Relaxed crystal structures

Na2ZrGe2O7 (P-1), relaxed in r2SCAN+rVV10:
{"group": "P-1", "cell": {"a": 5.625, "b": 6.616, "c": 9.107, "alpha": 70.27, "beta": 88.98, "gamma": 87.27}, "sites": [["Na", "2i", 0.225, 0.4088, 0.1194], ["Na", "2i", 0.2721, 0.1567, 0.5026], ["Zr", "2i", 0.2685, 0.8028, 0.2776], ["Ge", "2i", 0.1968, 0.5509, 0.6645], ["Ge", "2i", 0.2756, 0.8525, 0.855], ["O", "2i", 0.0462, 0.0181, 0.7512], ["O", "2i", 0.1045, 0.5035, 0.3421], ["O", "2i", 0.2141, 0.5891, 0.851], ["O", "2i", 0.2537, 0.7908, 0.5157], ["O", "2i", 0.2801, 0.7991, 0.054], ["O", "2i", 0.4002, 0.3467, 0.6692], ["O", "2i", 0.4454, 0.0936, 0.2323]]}

K2ZrGe2O7 (C2/c), relaxed in r2SCAN+rVV10:
{"group": "C2/c", "cell": {"a": 9.957, "b": 5.531, "c": 12.865, "beta": 105.53}, "sites": [["K", "8f", 0.1522, 0.707, 0.181], ["Zr", "4c", 0.25, 0.25, 0], ["Ge", "8f", 0.9646, 0.2178, 0.1217], ["O", "8f", 0.1288, 0.1566, 0.1037], ["O", "8f", 0.8798, 0.946, 0.1299], ["O", "8f", 0.8684, 0.4376, 0.0387], ["O", "4e", 0, 0.3642, 0.25]]}

K2Ge2SiO7 (P-421m), relaxed in r2SCAN+rVV10:
{"group": "P-42_1m", "cell": {"a": 7.716, "c": 5.939}, "sites": [["K", "4e", 0.3425, 0.1575, 0.5151], ["Si", "2a", 0, 0, 0], ["Ge", "4e", 0.1443, 0.3557, 0.9807], ["O", "2c", 0.5, 0, 0.1567], ["O", "4e", 0.1494, 0.3506, 0.2625], ["O", "8f", 0.0858, 0.1546, 0.8459]]}

Ba2MgGe2O7 (P-421m), relaxed in r2SCAN+rVV10:
{"group": "P-42_1m", "cell": {"a": 8.357, "c": 5.533}, "sites": [["Ba", "4e", 0.3353, 0.1647, 0.5085], ["Mg", "2a", 0, 0, 0], ["Ge", "4e", 0.1415, 0.3585, 0.9579], ["O", "2c", 0.5, 0, 0.1603], ["O", "4e", 0.1391, 0.3609, 0.27], ["O", "8f", 0.0789, 0.1825, 0.8126]]}

Cs2Ge2SiO7 (C2), relaxed in r2SCAN+rVV10:
{"group": "C2", "cell": {"a": 7.624, "b": 7.81, "c": 8.12, "beta": 104.47}, "sites": [["Cs", "2b", 0, 0.66, 0.5], ["Cs", "2b", 0, 0.154, 0.5], ["Si", "2a", 0, 0.011, 0], ["Ge", "4c", 0.1769, 0.3591, 0.1509], ["O", "2a", 0, 0.4579, 0], ["O", "4c", 0.2018, 0.4207, 0.3549], ["O", "4c", 0.1338, 0.133, 0.1409], ["O", "4c", 0.3836, 0.3867, 0.0923]]}

Cs2Ge2SiO7 (P1), relaxed in r2SCAN+rVV10:
{"group": "P1", "cell": {"a": 5.034, "b": 5.614, "c": 8.11, "alpha": 97.22, "beta": 106.02, "gamma": 91.59}, "sites": [["Cs", "1a", 0.34, 0.66, 0.55], ["Cs", "1a", 0.7202, 0.1368, 0.4195], ["Si", "1a", 0.055, 0.0749, 0.035], ["Ge", "1a", 0.833, 0.5837, 0.1411], ["Ge", "1a", 0.4889, 0.208, 0.8462], ["O", "1a", 0.5944, 0.5136, -0.0668], ["O", "1a", 0.7284, 0.6237, 0.3225], ["O", "1a", 0.291, 0.1795, 0.6396], ["O", "1a", 0.0442, 0.3267, 0.1589], ["O", "1a", 0.8011, 1.0573, 0.8574], ["O", "1a", 0.0392, 0.8466, 0.1383], ["O", "1a", 0.3543, 0.0724, 0.9951]]}

Ba2PbGe2O7 (P-1), relaxed in r2SCAN+rVV10:
{"group": "P-1", "cell": {"a": 6.132, "b": 7.408, "c": 9.994, "alpha": 70.16, "beta": 82.76, "gamma": 85.81}, "sites": [["Ba", "2i", 0.2432, 0.3437, 0.0947], ["Ba", "2i", 0.249, 0.1513, 0.5128], ["Pb", "2i", 0.3049, 0.7722, 0.264], ["Ge", "2i", 0.1753, 0.5562, 0.6551], ["Ge", "2i", 0.2686, 0.8199, 0.8356], ["O", "2i", 0.03, 0.9528, 0.7852], ["O", "2i", 0.1109, 0.4833, 0.3222], ["O", "2i", 0.2125, 0.5854, 0.8234], ["O", "2i", 0.212, 0.7743, 0.5134], ["O", "2i", 0.3409, 0.7303, 0.01], ["O", "2i", 0.3522, 0.3663, 0.6494], ["O", "2i", 0.496, 0.0974, 0.283]]}

K2Ge2SiO7 (P21), relaxed in r2SCAN+rVV10:
{"group": "P2_1", "cell": {"a": 7.77, "b": 7.772, "c": 5.835, "beta": 90.23}, "sites": [["K", "2a", 0.0906, 0.1575, 0.5084], ["K", "2a", 0.4008, 0.8461, 0.5166], ["Ge", "2a", 0.7556, 0.0034, -0.0003], ["Ge", "2a", 0.609, 0.643, 0.9773], ["Si", "2a", 0.8924, 0.3596, 0.9663], ["O", "2a", 0.7536, 0.4952, 0.852], ["O", "2a", 0.9025, 0.352, 0.2334], ["O", "2a", 0.5994, 0.6556, 0.2636], ["O", "2a", 0.8395, 0.1742, 0.8375], ["O", "2a", 0.0763, 0.4145, 0.8361], ["O", "2a", 0.6686, 0.8377, 0.829], ["O", "2a", 0.4127, 0.585, 0.8308]]}

K2Ge2SiO7 (P21), relaxed in r2SCAN:
{"group": "P2_1", "cell": {"a": 7.793, "b": 7.795, "c": 5.898, "beta": 90.22}, "sites": [["K", "2a", 0.0902, 0.1575, 0.5086], ["K", "2a", 0.4015, 0.8448, 0.5169], ["Ge", "2a", 0.7557, 0.0027, 0.9997], ["Ge", "2a", 0.6094, 0.6418, 0.9784], ["Si", "2a", 0.892, 0.3591, 0.9674], ["O", "2a", 0.7535, 0.4942, 0.8537], ["O", "2a", 0.902, 0.3516, 0.2318], ["O", "2a", 0.5999, 0.6542, 0.2618], ["O", "2a", 0.8397, 0.1738, 0.8403], ["O", "2a", 0.0758, 0.4139, 0.8389], ["O", "2a", 0.6687, 0.8365, 0.8322], ["O", "2a", 0.413, 0.5845, 0.834]]}

Rb2Ge2SiO7 (P21), relaxed in r2SCAN+rVV10:
{"group": "P2_1", "cell": {"a": 7.795, "b": 7.797, "c": 6.214, "beta": 90.31}, "sites": [["Rb", "2a", 0.0881, 0.159, 0.5082], ["Rb", "2a", 0.4018, 0.8442, 0.5159], ["Ge", "2a", 0.7556, 0.0032, -0.0003], ["Ge", "2a", 0.6094, 0.6426, 0.9781], ["Si", "2a", 0.892, 0.3599, 0.9684], ["O", "2a", 0.7537, 0.4952, 0.8609], ["O", "2a", 0.903, 0.3522, 0.2191], ["O", "2a", 0.599, 0.6567, 0.2466], ["O", "2a", 0.8386, 0.1746, 0.8482], ["O", "2a", 0.0758, 0.4149, 0.8465], ["O", "2a", 0.6693, 0.8373, 0.8393], ["O", "2a", 0.4129, 0.5838, 0.8414]]}

Rb2Ge2SiO7 (Cc), relaxed in r2SCAN+rVV10:
{"group": "Cc", "cell": {"a": 8.22, "b": 12.047, "c": 8.209, "beta": 110.72}, "sites": [["Rb", "4a", 0.227, 0.0358, 0.975], ["Rb", "4a", 0.7915, 0.0387, 0.5358], ["Ge", "4a", 0.0064, 0.2547, 0.2566], ["Ge", "4a", 0.8962, 0.2725, 0.8678], ["Si", "4a", 0.1228, 0.276, 0.6402], ["O", "4a", 0.0138, 0.3384, 0.75], ["O", "4a", 0.1204, 0.1465, 0.6347], ["O", "4a", 0.8944, 0.1337, 0.8767], ["O", "4a", 0.0409, 0.3357, 0.4438], ["O", "4a", 0.3229, 0.3288, 0.7292], ["O", "4a", 0.9811, 0.3411, 0.0759], ["O", "4a", 0.6834, 0.3331, 0.773]]}

Cs2Ge2SiO7 (Cc), relaxed in r2SCAN+rVV10:
{"group": "Cc", "cell": {"a": 8.258, "b": 12.949, "c": 8.236, "beta": 110.45}, "sites": [["Cs", "4a", 0.227, 0.0342, 0.975], ["Cs", "4a", 0.7798, 0.0362, 0.5365], ["Ge", "4a", -0.0001, 0.2532, 0.258], ["Ge", "4a", 0.8894, 0.2695, 0.8699], ["Si", "4a", 0.1164, 0.2723, 0.641], ["O", "4a", 0.0071, 0.3296, 0.7511], ["O", "4a", 0.1139, 0.1518, 0.6341], ["O", "4a", 0.8883, 0.1403, 0.8816], ["O", "4a", 0.0356, 0.328, 0.4455], ["O", "4a", 0.3149, 0.3223, 0.7299], ["O", "4a", 0.9738, 0.3332, 0.0773], ["O", "4a", 0.6783, 0.3268, 0.7755]]}

Cs2Ge2SiO7 (P1), relaxed in r2SCAN+rVV10:
{"group": "P1", "cell": {"a": 5.169, "b": 5.556, "c": 8.004, "alpha": 98.31, "beta": 104.98, "gamma": 91.7}, "sites": [["Cs", "1a", 0.34, 0.66, 0.55], ["Cs", "1a", 0.7445, 0.1371, 0.4408], ["Ge", "1a", 0.0549, 0.0633, 0.0428], ["Si", "1a", 0.8399, 0.5753, 0.1579], ["Ge", "1a", 0.5009, 0.2083, 0.8607], ["O", "1a", 0.6242, 0.5078, 0.9636], ["O", "1a", 0.7311, 0.6172, 0.325], ["O", "1a", 0.3005, 0.1909, 0.6566], ["O", "1a", 0.0373, 0.3398, 0.1767], ["O", "1a", 0.7938, 0.0443, 0.8503], ["O", "1a", 0.0311, 0.8202, 0.155], ["O", "1a", 0.3752, 0.0589, 1.0094]]}

Cs2Ge2SiO7 (C2/c), relaxed in r2SCAN+rVV10:
{"group": "C2/c", "cell": {"a": 8.24, "b": 13.066, "c": 8.239, "beta": 110.65}, "sites": [["Cs", "8f", 0.2301, 0.0321, 0.972], ["Si", "4e", 0, 0.2525, 0.25], ["Ge", "8f", 0.1148, 0.2654, 0.6335], ["O", "4e", 0, 0.3316, 0.75], ["O", "8f", 0.1088, 0.1373, 0.6301], ["O", "8f", 0.0318, 0.3242, 0.422], ["O", "8f", 0.3292, 0.3195, 0.7236]]}

Cs2Ge2SiO7 (Pmn21), relaxed in r2SCAN+rVV10:
{"group": "Pmn2_1", "cell": {"a": 13.384, "b": 7.815, "c": 7.815}, "sites": [["Cs", "2a", 0, 0.089, 0.159], ["Cs", "2a", 0, 0.408, 0.8409], ["Cs", "2a", 0, 0.927, 0.6756], ["Cs", "2a", 0, 0.5856, 0.3361], ["Ge", "4b", 0.2499, 0.7552, 0.0031], ["Ge", "4b", 0.2376, 0.611, 0.641], ["Si", "4b", 0.2336, 0.8916, 0.3605], ["O", "4b", 0.182, 0.7561, 0.496], ["O", "4b", 0.3501, 0.8985, 0.3544], ["O", "4b", 0.3624, 0.6006, 0.6518], ["O", "4b", 0.1792, 0.8377, 0.1744], ["O", "4b", 0.1786, 0.0772, 0.4148], ["O", "4b", 0.1748, 0.6708, 0.8374], ["O", "4b", 0.1756, 0.4139, 0.5817]]}

Cs2Ge2SiO7 (P-1), relaxed in r2SCAN+rVV10:
{"group": "P-1", "cell": {"a": 7.654, "b": 7.698, "c": 8.233, "alpha": 101.05, "beta": 100.55, "gamma": 114.93}, "sites": [["Cs", "2i", 0.1902, 0.2627, 0.9667], ["Cs", "2i", 0.7451, 0.8125, 0.5276], ["Ge", "2i", 0.7524, 0.2588, 0.2558], ["Ge", "2i", 0.6185, 0.1543, 0.8635], ["Si", "2i", 0.8396, 0.3875, 0.6349], ["O", "2i", 0.6735, 0.3331, 0.746], ["O", "2i", 0.9585, 0.2653, 0.6257], ["O", "2i", 0.7471, 0.0243, 0.8725], ["O", "2i", 0.7035, 0.3641, 0.4402], ["O", "2i", 0.988, 0.6355, 0.7239], ["O", "2i", 0.6411, 0.3029, 0.0718], ["O", "2i", 0.3495, 0.0008, 0.7694]]}
